Relaxed surfaces of Mo2AsS3Ag (Pm)

Miller indices refer to the conventional cell with roughly a = 5.6 Å, b = 3.2 Å, c = 7.7 Å, beta = 104.0°. A slab's termination, or an adsorbate's site, needn't be the most stable one. Unless it was free, the lattice is the bulk crystal's, which may come from another functional.

A (001) slab (2 Ag, 2 As, 4 Mo and 6 S atoms), relaxed in r2SCAN+rVV10 with the first 5 atoms held:
14
Lattice="3.2168 0 0 0 5.6048 0 0 0 28.0435" pbc="T T F"
Mo 0 5.445 11.329
Mo 1.608 2.731 11.375
S 0 1.727 12.823
S 1.608 4.585 12.908
Ag 0 1.086 15.135
Ag 0 3.324 7.621
As 0 1.758 9.666
S 1.608 4.526 9.798
As 0 0.618 17.536
S 1.608 3.397 17.626
Mo 1.608 1.59 19.212
Mo 0 4.311 19.167
S 0 0.593 20.687
S 1.608 3.442 20.737

A (001) slab (4 Ag, 4 As, 8 Mo and 12 S atoms), relaxed in r2SCAN+rVV10 with the first 10 atoms held:
28
Lattice="3.2168 0 0 0 11.2095 0 0 0 30.2702" pbc="T T F"
S 0 1.727 12.823
S 0 7.332 12.823
S 1.608 4.585 12.908
S 1.608 10.189 12.908
Ag 0 1.086 15.135
Ag 0 6.69 15.135
As 0 0.614 17.538
As 0 6.219 17.538
S 1.608 3.387 17.63
S 1.608 8.992 17.63
Ag 0 9.048 7.761
As 0 1.763 9.616
As 0 7.359 9.683
S 1.608 4.515 9.793
S 1.608 10.154 9.815
Mo 0 5.448 11.325
Mo 0 11.077 11.337
Mo 1.608 2.71 11.37
Mo 1.608 8.332 11.379
Mo 1.608 1.584 19.23
Mo 0 4.31 19.178
Mo 1.608 7.157 19.224
Mo 0 9.926 19.174
S 0 0.614 20.686
S 1.608 3.448 20.743
S 0 6.167 20.698
S 1.608 8.999 20.735
Ag 0 10.04 22.521

A (102) slab (8 Ag, 8 As, 16 Mo and 24 S atoms), relaxed in r2SCAN+rVV10 with the first 20 atoms held:
56
Lattice="6.4337 0 0 0 14.6367 0 0 0 26.592" pbc="T T F"
S 0 10.587 11.69
S 3.217 10.587 11.69
As 0 2.388 12.07
As 3.217 2.388 12.07
Mo 0 14.527 12.422
Mo 3.217 14.527 12.422
Ag 0 8.806 13.298
Ag 3.217 8.806 13.298
S 1.608 12.954 13.294
S 4.825 12.954 13.294
S 1.608 4.68 13.634
S 4.825 4.68 13.634
Mo 1.608 2.306 14.009
Mo 4.825 2.306 14.009
S 0 0.682 14.694
S 3.217 0.682 14.694
As 0 7.12 15.074
As 3.217 7.12 15.074
Mo 0 4.622 15.426
Mo 3.217 4.622 15.426
S 1.581 9.236 7.712
S 4.852 9.236 7.712
S 6.432 5.244 8.034
Ag 1.74 13.889 8.046
Ag 4.692 13.887 8.046
S 3.215 5.657 8.492
Mo 1.268 7.142 8.642
Mo 5.163 7.142 8.643
As 3.216 11.999 9.004
As 6.433 12.115 8.953
Mo 3.216 9.526 9.524
Mo 6.433 9.625 9.54
Ag 6.432 3.937 10.093
Ag 3.214 3.98 10.183
S 1.61 14.567 10.641
S 4.823 14.568 10.641
S 1.571 8.091 10.678
S 4.862 8.091 10.678
Mo 1.597 12.163 10.972
Mo 4.836 12.164 10.972
S 1.675 9.498 16.071
S 4.867 9.554 16.137
S 1.609 3.07 16.309
S 4.825 3.069 16.308
Ag 0.341 13.247 16.345
Ag 3.498 13.563 16.366
Mo 1.604 7.202 16.947
Mo 4.822 7.218 16.952
S 3.216 5.591 17.722
S 6.42 5.588 17.723
Mo 0.108 9.813 17.827
Mo 3.201 9.825 17.864
As 1.187 11.933 18.42
As 3.718 12.152 18.388
S 4.87 8.518 19.027
S 1.647 8.455 19.067

A (101) slab (8 Ag, 8 As, 16 Mo and 24 S atoms), relaxed in r2SCAN+rVV10 with the first 28 atoms held:
56
Lattice="6.4337 0 0 0 10.3505 0 0 0 29.7406" pbc="T T F"
Mo 1.608 8.476 11.538
Mo 4.825 8.476 11.538
S 0 6.724 11.722
S 3.217 6.724 11.722
S 1.608 0.507 11.868
S 4.825 0.507 11.868
Ag 0 4.553 12.744
Ag 3.217 4.553 12.744
Mo 0 10.282 13.566
Mo 3.217 10.282 13.566
S 1.608 8.523 13.944
S 4.825 8.523 13.944
As 0 2.424 13.954
As 3.217 2.424 13.954
Mo 1.608 1.782 15.786
Mo 4.825 1.782 15.786
S 0 0.03 15.97
S 3.217 0.03 15.97
S 1.608 4.163 16.116
S 4.825 4.163 16.116
Ag 0 8.209 16.992
Ag 3.217 8.209 16.992
Mo 0 3.587 17.814
Mo 3.217 3.587 17.814
S 1.608 1.829 18.192
S 4.825 1.829 18.192
As 0 6.08 18.202
As 3.217 6.08 18.202
S 3.217 2.753 6.712
S 0 2.975 7.39
S 1.629 6.693 7.542
S 4.805 6.693 7.542
Mo 1.929 4.405 7.808
Mo 4.504 4.405 7.808
Ag 3.217 0.835 8.245
Ag 0 0.774 8.343
Mo 0 6.418 9.36
Mo 3.217 6.499 9.395
As 0 8.984 9.615
As 3.217 9.071 9.631
S 1.647 4.704 10.027
S 4.787 4.704 10.027
S 1.721 8.022 19.829
S 4.895 8.075 19.914
Mo 1.601 5.577 20.024
Mo 4.85 5.611 20.033
Ag 1.101 0.369 20.318
S 3.237 3.832 20.269
S 6.427 3.803 20.292
Ag 3.561 1.627 21.246
Mo 0.151 7.845 21.593
Mo 3.25 7.823 21.649
S 1.678 6.17 22.402
S 4.918 6.258 22.394
As 3.702 9.969 22.691
As 1.213 9.696 22.764

A (001) slab (6 Ag, 6 As, 12 Mo and 18 S atoms), relaxed in r2SCAN+rVV10 with the first 15 atoms held:
42
Lattice="3.2168 0 0 0 16.8143 0 0 0 30.2702" pbc="T T F"
S 0 1.727 12.823
S 0 7.332 12.823
S 0 12.937 12.823
S 1.608 4.585 12.908
S 1.608 10.189 12.908
S 1.608 15.794 12.908
Ag 0 1.086 15.135
Ag 0 6.69 15.135
Ag 0 12.295 15.135
As 0 0.614 17.538
As 0 6.219 17.538
As 0 11.823 17.538
S 1.608 3.387 17.63
S 1.608 8.992 17.63
S 1.608 14.596 17.63
Ag 0 14.232 7.421
Ag 0 0.124 7.631
As 0 1.764 9.639
As 0 7.342 9.612
As 0 12.959 9.661
S 1.608 4.567 9.793
S 1.608 10.115 9.794
S 1.608 15.752 9.839
Mo 1.608 2.715 11.344
Mo 0 5.457 11.337
Mo 0 11.049 11.321
Mo 1.608 8.319 11.371
Mo 1.608 13.936 11.37
Mo 0 16.668 11.353
Mo 1.608 1.555 19.221
Mo 0 4.32 19.174
Mo 1.608 7.193 19.229
Mo 0 9.917 19.173
Mo 1.608 12.783 19.216
Mo 0 15.511 19.175
S 0 0.557 20.694
S 1.608 3.395 20.737
S 0 6.223 20.685
S 1.608 9.064 20.742
S 0 11.796 20.698
S 1.608 14.631 20.742
Ag 0 4.446 22.524
